Relaxed structures from a DFT study of the reaction Al* + MoF6(g) → [1 Mo in Al's place, with 3 F adsorbed]* + AlF3(g) at a top Al atom (originally bonded to 3 O) on bare α-Al2O3(0001)

They can include metastable forms and reference structures, such as a clean host or a free molecule. Learned potentials proposed many of the starting structures, and made any amorphous part.

A slab (Al55F3MoO84), relaxed in r2SCAN+rVV10 with the first 35 atoms held:
143
Lattice="12.5758 0 0 -6.2879 10.891 0 0 0 27.5" pbc="T T F"
Al 0.001 0 6
Al 8.085 1.556 6
Al 3.594 3.112 6
Al -0.897 4.668 6
Al 7.187 6.224 6
Al 2.696 7.78 6
Al -1.796 9.335 6
O 11.002 0.59 6.137
O 1.299 1.069 6.137
O 3.871 1.453 6.137
O 6.511 2.146 6.137
O 9.383 2.625 6.137
O -0.621 3.009 6.137
O 2.019 3.702 6.137
O 4.892 4.181 6.137
O 7.464 4.565 6.137
O -2.472 5.258 6.137
O 0.401 5.737 6.137
O 2.972 6.121 6.137
O 5.612 6.814 6.137
O -4.091 7.293 6.137
O -1.519 7.677 6.137
O 1.121 8.369 6.137
O 3.994 8.848 6.137
O 6.565 9.233 6.137
O -3.37 9.925 6.137
O -0.498 10.404 6.137
O 2.074 10.789 6.137
Al 5.391 1.038 7.002
Al 0.899 2.594 7.002
Al 8.984 4.149 7.002
Al 4.492 5.705 7.002
Al 0.001 7.261 7.002
Al -4.491 8.817 7.002
Al 3.594 10.373 7.002
Al 2.695 0.514 7.286
Al 10.783 2.075 7.279
Al 6.288 3.634 7.281
Al 1.798 5.188 7.283
Al -2.697 6.747 7.286
Al 5.393 8.297 7.283
Al 0.897 9.85 7.281
O 4.286 0.07 8.276
O 6.795 0.566 8.284
O 9.597 0.934 8.274
O -0.216 1.618 8.288
O 2.301 2.119 8.284
O 5.108 2.491 8.288
O 7.872 3.173 8.281
O 10.386 3.667 8.29
O 0.609 4.042 8.287
O 3.374 4.729 8.281
O 5.892 5.226 8.276
O 8.699 5.589 8.28
O -1.113 6.287 8.279
O 1.4 6.784 8.282
O 4.199 7.155 8.28
O 6.968 7.841 8.272
O -3.087 8.34 8.274
O -0.285 8.718 8.281
O 2.478 9.396 8.283
O 4.988 9.895 8.272
O -4.777 10.273 8.275
Al 8.096 1.558 9.127
Al 3.592 3.112 9.177
Al -0.901 4.677 9.163
Al 7.187 6.228 9.16
Al 2.693 7.775 9.184
Al -1.801 9.341 9.18
Al 6.294 10.874 9.174
Al 5.382 1.036 9.584
Al 0.906 2.587 9.581
Al 8.984 4.163 9.622
Al 4.485 5.72 9.582
Al 0.003 7.268 9.586
Al -4.488 8.813 9.627
Al 3.596 10.34 9.575
O 8.306 7.153 10.426
O 6.551 9.45 10.443
O -3.171 9.826 10.441
O 8.377 0.104 10.47
O 11.158 0.46 10.46
O 1.107 0.982 10.485
O 3.888 1.665 10.488
O 6.705 2.066 10.489
O 9.205 2.524 10.488
O -0.629 3.22 10.489
O 2.185 3.588 10.49
O 4.697 4.093 10.464
O 7.468 4.757 10.484
O -2.283 5.138 10.493
O 0.216 5.64 10.476
O 2.974 6.328 10.48
O 5.785 6.692 10.469
O -1.502 7.886 10.465
O 1.296 8.261 10.479
O 3.81 8.743 10.482
O -0.671 10.327 10.486
Al 10.812 2.024 11.343
Al 6.256 3.683 11.409
Al -2.701 6.779 11.443
Al 2.682 0.473 11.503
Al 1.801 5.193 11.486
Al 5.433 8.295 11.501
Al 0.877 9.835 11.476
Al 8.073 1.521 11.657
Al -0.906 4.714 11.736
Al 7.197 6.249 11.734
Al 3.597 3.104 11.763
Al 2.706 7.783 11.767
Al -1.853 9.313 11.779
Al -6.245 10.845 11.775
F 8.724 5.777 12.505
O 6.981 0.473 12.615
O 9.592 1.199 12.626
O -0.427 1.53 12.584
O 2.482 1.999 12.63
O 5.162 2.703 12.598
O 0.594 4.239 12.619
O 3.216 4.642 12.623
O 6.105 5.105 12.612
O -1.324 6.197 12.628
O 1.556 6.682 12.625
O 4.224 7.356 12.629
O 6.839 7.763 12.574
O -2.989 8.206 12.564
O -0.294 8.921 12.622
O 2.298 9.327 12.62
O 5.153 9.797 12.626
O -4.749 10.413 12.589
O -2.195 10.854 12.631
Al 5.387 1.029 12.746
Al 0.902 2.576 12.734
O -2.023 3.566 12.719
O 7.767 3.049 12.755
Al 4.527 5.705 12.808
Al -0.024 7.265 12.817
Al 3.592 10.396 12.801
Al -4.492 8.803 13.276
Mo 9.189 3.237 13.837
O 8.955 4.558 14.818
F -4.489 8.796 14.937
F 9.416 1.945 15.145

A slab (Al55F3MoO84), relaxed in r2SCAN+rVV10 with the first 35 atoms held:
143
Lattice="12.5758 0 0 -6.2879 10.891 0 0 0 27.5" pbc="T T F"
Al 0.001 0 6
Al 8.085 1.556 6
Al 3.594 3.112 6
Al -0.897 4.668 6
Al 7.187 6.224 6
Al 2.696 7.78 6
Al -1.796 9.335 6
O 11.002 0.59 6.137
O 1.299 1.069 6.137
O 3.871 1.453 6.137
O 6.511 2.146 6.137
O 9.383 2.625 6.137
O -0.621 3.009 6.137
O 2.019 3.702 6.137
O 4.892 4.181 6.137
O 7.464 4.565 6.137
O -2.472 5.258 6.137
O 0.401 5.737 6.137
O 2.972 6.121 6.137
O 5.612 6.814 6.137
O -4.091 7.293 6.137
O -1.519 7.677 6.137
O 1.121 8.369 6.137
O 3.994 8.848 6.137
O 6.565 9.233 6.137
O -3.37 9.925 6.137
O -0.498 10.404 6.137
O 2.074 10.789 6.137
Al 5.391 1.038 7.002
Al 0.899 2.594 7.002
Al 8.984 4.149 7.002
Al 4.492 5.705 7.002
Al 0.001 7.261 7.002
Al -4.491 8.817 7.002
Al 3.594 10.373 7.002
Al 2.69 0.513 7.285
Al 10.782 2.074 7.287
Al 6.292 3.623 7.276
Al 1.791 5.189 7.284
Al -2.69 6.747 7.284
Al 5.395 8.309 7.285
Al 0.898 9.854 7.283
O 4.281 0.069 8.275
O 6.789 0.564 8.266
O 9.596 0.937 8.275
O -0.217 1.62 8.285
O 2.292 2.109 8.272
O 5.093 2.513 8.293
O 7.866 3.182 8.286
O 10.385 3.67 8.282
O 0.613 4.044 8.278
O 3.388 4.725 8.286
O 5.898 5.239 8.286
O 8.706 5.59 8.276
O -1.101 6.287 8.27
O 1.429 6.784 8.3
O 4.203 7.157 8.292
O 6.949 7.822 8.299
O -3.097 8.334 8.276
O -0.28 8.712 8.278
O 2.479 9.407 8.277
O 4.988 9.899 8.275
O -4.788 10.263 8.278
Al 8.091 1.549 9.15
Al 3.552 3.085 9.178
Al -0.898 4.675 9.155
Al 7.228 6.209 9.155
Al 2.7 7.825 9.202
Al -1.8 9.33 9.179
Al 6.281 10.887 9.191
Al 4.491 5.718 9.478
Al 5.376 1.018 9.58
Al 0.883 2.585 9.6
Al 9.003 4.145 9.633
Al 0.014 7.265 9.598
Al -4.502 8.836 9.635
Al 3.603 10.381 9.605
O 6.696 2.028 10.419
O 8.284 7.156 10.437
O -3.172 9.836 10.437
O 8.366 0.115 10.472
O 11.171 0.493 10.487
O 1.114 0.976 10.478
O 3.891 1.698 10.479
O 9.198 2.523 10.481
O -0.635 3.222 10.48
O 2.199 3.584 10.464
O 4.738 4.196 10.539
O 7.451 4.792 10.493
O -2.288 5.162 10.465
O 0.233 5.631 10.462
O -1.504 7.887 10.452
O 1.318 8.257 10.483
O 3.801 8.764 10.482
O 6.536 9.444 10.459
O -0.674 10.311 10.473
O 3.062 6.284 10.551
O 5.69 6.62 10.621
Al 6.305 3.566 11.306
Al -2.687 6.785 11.443
Al 2.674 0.483 11.506
Al 10.775 2.076 11.488
Al 1.777 5.175 11.52
Al 0.88 9.872 11.483
Al 5.411 8.349 11.578
Al 8.12 1.558 11.722
Al -0.891 4.673 11.703
Al 3.575 3.105 11.795
Al 7.268 6.293 11.761
Al 2.683 7.837 11.822
Al -1.838 9.337 11.771
Al -6.257 10.881 11.785
Al 4.431 5.775 12.047
F 7.651 3.128 12.451
O -2.976 8.228 12.55
O 6.966 0.509 12.608
O 9.594 1.183 12.645
O -0.4 1.54 12.627
O 5.174 2.734 12.563
O 0.608 4.239 12.621
O 3.224 4.663 12.576
F 6.035 5.15 12.629
O -1.313 6.188 12.577
O 1.532 6.696 12.615
O 4.214 7.378 12.618
O 6.84 7.776 12.595
O -0.292 8.922 12.62
O 2.283 9.365 12.649
O -4.749 10.419 12.582
O -2.179 10.887 12.617
O 2.471 2.002 12.651
O -2.013 3.601 12.674
O 8.704 5.788 12.688
O 5.153 9.828 12.662
Al 5.39 1.07 12.829
Al 0.9 2.589 12.864
Al -0.037 7.269 12.885
Al 3.589 10.419 12.874
Al -4.476 8.822 13.281
Mo 9.574 4.629 13.916
O 8.51 3.7 14.829
F -4.428 8.823 14.937
O -2.003 5.375 15.062

A slab (Al55F3MoO84), relaxed in r2SCAN+rVV10 with the first 35 atoms held:
143
Lattice="12.5758 0 0 -6.2879 10.891 0 0 0 27.5" pbc="T T F"
Al 0.001 0 6
Al 8.085 1.556 6
Al 3.594 3.112 6
Al -0.897 4.668 6
Al 7.187 6.224 6
Al 2.696 7.78 6
Al -1.796 9.335 6
O 11.002 0.59 6.137
O 1.299 1.069 6.137
O 3.871 1.453 6.137
O 6.511 2.146 6.137
O 9.383 2.625 6.137
O -0.621 3.009 6.137
O 2.019 3.702 6.137
O 4.892 4.181 6.137
O 7.464 4.565 6.137
O -2.472 5.258 6.137
O 0.401 5.737 6.137
O 2.972 6.121 6.137
O 5.612 6.814 6.137
O -4.091 7.293 6.137
O -1.519 7.677 6.137
O 1.121 8.369 6.137
O 3.994 8.848 6.137
O 6.565 9.233 6.137
O -3.37 9.925 6.137
O -0.498 10.404 6.137
O 2.074 10.789 6.137
Al 5.391 1.038 7.002
Al 0.899 2.594 7.002
Al 8.984 4.149 7.002
Al 4.492 5.705 7.002
Al 0.001 7.261 7.002
Al -4.491 8.817 7.002
Al 3.594 10.373 7.002
Al 2.695 0.52 7.285
Al 10.782 2.07 7.282
Al 6.284 3.631 7.281
Al 1.803 5.189 7.282
Al -2.695 6.746 7.281
Al 5.385 8.299 7.283
Al 0.903 9.851 7.282
O 4.276 0.066 8.283
O 6.785 0.569 8.281
O 9.599 0.942 8.272
O -0.212 1.626 8.286
O 2.298 2.116 8.281
O 5.106 2.484 8.284
O 7.875 3.176 8.292
O 10.382 3.677 8.296
O 0.605 4.042 8.287
O 3.368 4.725 8.267
O 5.899 5.218 8.27
O 8.699 5.599 8.295
O -1.123 6.288 8.283
O 1.392 6.788 8.272
O 4.203 7.149 8.266
O 6.986 7.843 8.277
O -3.088 8.337 8.292
O -0.289 8.72 8.275
O 2.48 9.396 8.273
O 5.003 9.89 8.268
O -4.772 10.268 8.283
Al 8.092 1.545 9.146
Al -0.892 4.677 9.149
Al 7.171 6.223 9.145
Al 3.583 3.114 9.173
Al 2.698 7.776 9.19
Al -1.789 9.351 9.172
Al -6.281 10.879 9.175
Al 5.394 1.047 9.593
Al 0.897 2.589 9.592
Al 8.98 4.148 9.61
Al 4.463 5.729 9.607
Al 0.033 7.276 9.578
Al -4.492 8.815 9.591
Al 3.594 10.332 9.605
O 8.357 0.119 10.421
O 11.203 0.455 10.411
O 4.677 4.076 10.412
O 2.946 6.336 10.436
O 5.809 6.71 10.42
O 3.817 8.719 10.436
O 1.112 0.978 10.483
O 3.885 1.663 10.485
O 6.717 2.075 10.508
O 9.21 2.546 10.515
O -0.663 3.225 10.511
O 2.171 3.585 10.488
O 7.482 4.76 10.51
O -2.312 5.148 10.529
O 0.209 5.642 10.464
O 8.318 7.156 10.505
O -1.488 7.902 10.454
O 1.291 8.267 10.472
O 6.593 9.425 10.49
O -3.192 9.807 10.486
O -0.675 10.327 10.493
Al 10.781 1.943 11.364
Al 6.184 3.69 11.361
Al -2.636 6.801 11.36
Al 2.689 0.531 11.479
Al 1.862 5.211 11.502
Al 5.341 8.305 11.523
Al 0.951 9.835 11.499
Al 8.143 1.47 11.701
Al -0.853 4.718 11.7
Al 7.068 6.224 11.698
Al 3.597 3.146 11.78
Al 2.745 7.792 11.796
Al -1.788 9.353 11.763
Al 6.258 10.867 11.78
O 6.986 0.477 12.622
O 9.646 1.125 12.561
O -0.419 1.572 12.579
O 2.487 2.012 12.631
O 5.167 2.698 12.582
O 0.592 4.26 12.634
O 3.242 4.672 12.587
O 6.047 5.081 12.569
O -1.319 6.207 12.61
O 1.568 6.684 12.618
O 4.25 7.276 12.573
O 6.809 7.718 12.628
O -2.936 8.19 12.587
O -0.279 8.923 12.633
O 2.355 9.35 12.572
O 5.114 9.798 12.59
O -4.774 10.487 12.63
O -2.2 10.86 12.636
Al 5.396 1.032 12.758
Al 0.913 2.602 12.767
O 7.805 3.071 12.814
O -2.079 3.669 12.828
O 8.656 5.711 12.784
Al 0.006 7.271 12.823
Al -4.504 8.826 12.763
Al 4.511 5.687 13.277
Al 3.598 10.385 13.276
Mo 8.97 4.156 13.501
F 4.603 5.634 14.933
F 3.558 10.507 14.93
F 8.975 4.196 15.322

A slab (Al55F3MoO84), relaxed in r2SCAN+rVV10 with the first 35 atoms held:
143
Lattice="12.5758 0 0 -6.2879 10.891 0 0 0 27.5" pbc="T T F"
Al 0.001 0 6
Al 8.085 1.556 6
Al 3.594 3.112 6
Al -0.897 4.668 6
Al 7.187 6.224 6
Al 2.696 7.78 6
Al -1.796 9.335 6
O 11.002 0.59 6.137
O 1.299 1.069 6.137
O 3.871 1.453 6.137
O 6.511 2.146 6.137
O 9.383 2.625 6.137
O -0.621 3.009 6.137
O 2.019 3.702 6.137
O 4.892 4.181 6.137
O 7.464 4.565 6.137
O -2.472 5.258 6.137
O 0.401 5.737 6.137
O 2.972 6.121 6.137
O 5.612 6.814 6.137
O -4.091 7.293 6.137
O -1.519 7.677 6.137
O 1.121 8.369 6.137
O 3.994 8.848 6.137
O 6.565 9.233 6.137
O -3.37 9.925 6.137
O -0.498 10.404 6.137
O 2.074 10.789 6.137
Al 5.391 1.038 7.002
Al 0.899 2.594 7.002
Al 8.984 4.149 7.002
Al 4.492 5.705 7.002
Al 0.001 7.261 7.002
Al -4.491 8.817 7.002
Al 3.594 10.373 7.002
Al 2.694 0.516 7.285
Al 10.784 2.073 7.283
Al 6.286 3.631 7.279
Al 1.801 5.188 7.283
Al -2.694 6.748 7.284
Al 5.39 8.301 7.283
Al 0.898 9.85 7.28
O 4.284 0.066 8.274
O 6.794 0.56 8.277
O 9.598 0.938 8.277
O -0.215 1.621 8.287
O 2.302 2.117 8.279
O 5.109 2.487 8.282
O 7.87 3.178 8.299
O 10.381 3.673 8.293
O 0.61 4.044 8.284
O 3.378 4.73 8.276
O 5.899 5.224 8.275
O 8.692 5.588 8.291
O -1.118 6.284 8.279
O 1.396 6.788 8.274
O 4.206 7.157 8.279
O 6.972 7.847 8.272
O -3.089 8.336 8.28
O -0.287 8.715 8.275
O 2.48 9.399 8.28
O 4.991 9.898 8.271
O -4.776 10.272 8.277
Al 8.095 1.542 9.145
Al 7.175 6.24 9.132
Al 3.591 3.111 9.17
Al -0.895 4.674 9.155
Al 2.694 7.78 9.18
Al -1.797 9.338 9.178
Al 6.292 10.881 9.18
Al 5.375 1.017 9.577
Al 0.906 2.589 9.59
Al 8.984 4.155 9.614
Al 4.473 5.729 9.607
Al 0.016 7.271 9.581
Al -4.488 8.832 9.628
Al 3.602 10.348 9.586
O 4.714 4.091 10.437
O 2.954 6.344 10.445
O 8.317 7.146 10.439
O 6.553 9.445 10.449
O -3.165 9.829 10.443
O 8.377 0.108 10.469
O 11.172 0.468 10.462
O 1.116 0.981 10.478
O 3.897 1.672 10.486
O 6.712 2.032 10.459
O 9.203 2.534 10.505
O -0.636 3.225 10.484
O 2.197 3.595 10.474
O 7.451 4.767 10.541
O -2.31 5.151 10.511
O 0.214 5.643 10.469
O 5.806 6.692 10.461
O -1.493 7.886 10.457
O 1.295 8.267 10.475
O 3.814 8.747 10.477
O -0.672 10.315 10.479
Al 6.243 3.591 11.29
Al 10.807 2.016 11.404
Al -2.667 6.806 11.411
Al 2.687 0.495 11.501
Al 1.835 5.201 11.482
Al 5.402 8.292 11.522
Al 0.884 9.84 11.478
Al 8.109 1.521 11.712
Al -0.864 4.702 11.712
Al 7.177 6.318 11.677
Al 3.597 3.146 11.763
Al 2.717 7.773 11.76
Al -1.844 9.336 11.78
Al -6.242 10.848 11.777
O -2.986 8.204 12.546
O 6.968 0.483 12.615
O 9.611 1.166 12.63
O -0.398 1.535 12.594
O 2.498 2.018 12.633
O 5.179 2.749 12.571
O 0.62 4.244 12.612
O 3.246 4.683 12.578
F 5.991 5.188 12.622
O -1.325 6.184 12.625
O 1.558 6.682 12.623
O 4.227 7.32 12.595
O 6.828 7.766 12.587
O -0.297 8.917 12.623
O 2.299 9.318 12.616
O 5.16 9.793 12.632
O -4.737 10.419 12.585
O -2.181 10.878 12.63
O 7.684 3.108 12.671
O -2.003 3.583 12.696
O 8.62 5.776 12.734
Al 5.387 1.068 12.784
Al 0.916 2.585 12.803
Al -0.02 7.263 12.825
Al 3.595 10.382 12.827
Al 4.357 5.77 13.335
Al -4.487 8.812 13.273
Mo 8.996 4.137 13.369
F -4.428 8.809 14.928
O 8.996 4.086 15.045
F 4.596 5.611 14.953

A slab (Al55F3MoO84), relaxed in r2SCAN+rVV10 with the first 35 atoms held:
143
Lattice="12.5758 0 0 -6.2879 10.891 0 0 0 27.5" pbc="T T F"
Al 0.001 0 6
Al 8.085 1.556 6
Al 3.594 3.112 6
Al -0.897 4.668 6
Al 7.187 6.224 6
Al 2.696 7.78 6
Al -1.796 9.335 6
O 11.002 0.59 6.137
O 1.299 1.069 6.137
O 3.871 1.453 6.137
O 6.511 2.146 6.137
O 9.383 2.625 6.137
O -0.621 3.009 6.137
O 2.019 3.702 6.137
O 4.892 4.181 6.137
O 7.464 4.565 6.137
O -2.472 5.258 6.137
O 0.401 5.737 6.137
O 2.972 6.121 6.137
O 5.612 6.814 6.137
O -4.091 7.293 6.137
O -1.519 7.677 6.137
O 1.121 8.369 6.137
O 3.994 8.848 6.137
O 6.565 9.233 6.137
O -3.37 9.925 6.137
O -0.498 10.404 6.137
O 2.074 10.789 6.137
Al 5.391 1.038 7.002
Al 0.899 2.594 7.002
Al 8.984 4.149 7.002
Al 4.492 5.705 7.002
Al 0.001 7.261 7.002
Al -4.491 8.817 7.002
Al 3.594 10.373 7.002
Al 2.695 0.52 7.283
Al 10.784 2.079 7.276
Al 6.285 3.633 7.282
Al 1.798 5.186 7.286
Al -2.694 6.742 7.287
Al 5.389 8.297 7.282
Al 0.898 9.849 7.281
O 4.275 0.06 8.289
O 6.78 0.556 8.268
O 9.593 0.932 8.262
O -0.212 1.621 8.272
O 2.305 2.116 8.28
O 5.096 2.488 8.283
O 7.868 3.175 8.276
O 10.382 3.678 8.288
O 0.617 4.052 8.277
O 3.38 4.735 8.275
O 5.893 5.227 8.277
O 8.699 5.6 8.292
O -1.117 6.293 8.286
O 1.401 6.792 8.29
O 4.205 7.154 8.28
O 6.975 7.838 8.281
O -3.086 8.339 8.287
O -0.285 8.717 8.292
O 2.477 9.395 8.286
O 4.994 9.887 8.27
O -4.773 10.262 8.274
Al 8.081 1.545 9.101
Al -6.281 10.885 9.147
Al 3.591 3.124 9.181
Al -0.886 4.687 9.177
Al 7.18 6.221 9.17
Al 2.703 7.771 9.196
Al -1.795 9.335 9.187
Al 5.365 1.034 9.584
Al 0.929 2.593 9.597
Al 8.98 4.162 9.622
Al 4.479 5.713 9.587
Al 0.017 7.271 9.598
Al -4.486 8.809 9.588
Al 3.579 10.34 9.595
O 8.349 0.124 10.447
O 11.17 0.47 10.407
O 6.671 2.062 10.437
O -0.62 3.245 10.421
O 1.102 0.954 10.454
O 3.868 1.659 10.494
O 9.206 2.508 10.46
O 2.21 3.598 10.457
O 4.7 4.095 10.473
O 7.462 4.773 10.476
O -2.295 5.114 10.526
O 0.204 5.658 10.486
O 2.977 6.329 10.491
O 5.785 6.695 10.48
O 8.311 7.182 10.478
O -1.498 7.884 10.492
O 1.305 8.28 10.512
O 3.806 8.731 10.466
O 6.573 9.427 10.467
O -3.197 9.809 10.492
O -0.677 10.325 10.503
Al 10.852 2.079 11.209
Al 6.257 3.662 11.433
Al 2.666 0.534 11.498
Al 1.774 5.176 11.486
Al -2.677 6.729 11.459
Al 5.38 8.296 11.475
Al 0.936 9.864 11.515
Al 8.018 1.58 11.607
Al 7.193 6.195 11.745
Al 6.28 10.866 11.72
Al 3.546 3.102 11.777
Al -0.947 4.63 11.807
Al 2.707 7.817 11.798
Al -1.792 9.341 11.771
F 9.563 1.06 12.43
O -0.452 1.524 12.504
F 7.69 3.047 12.515
O 6.998 0.507 12.619
O 2.405 2.011 12.636
O 5.12 2.696 12.6
O 0.607 4.197 12.563
O 3.19 4.637 12.634
O 6.086 5.093 12.622
F 8.716 5.818 12.551
O -1.324 6.165 12.649
O 1.568 6.687 12.636
O 4.226 7.355 12.643
O 6.803 7.724 12.618
O -2.917 8.209 12.622
O -0.259 8.923 12.64
O 5.142 9.789 12.574
O -4.79 10.469 12.626
O -2.201 10.863 12.644
O 10.566 3.352 12.741
O 2.381 9.387 12.674
Al 5.389 1.038 12.776
Al 4.503 5.691 12.772
Al -0.02 7.246 12.776
Al -4.49 8.811 12.776
Al 0.86 2.583 13.142
Al 3.69 10.348 13.278
Mo 10.845 2.339 14.328
O 10.348 0.576 14.622
O -0.002 2.597 14.76
O 9.992 3.179 15.499
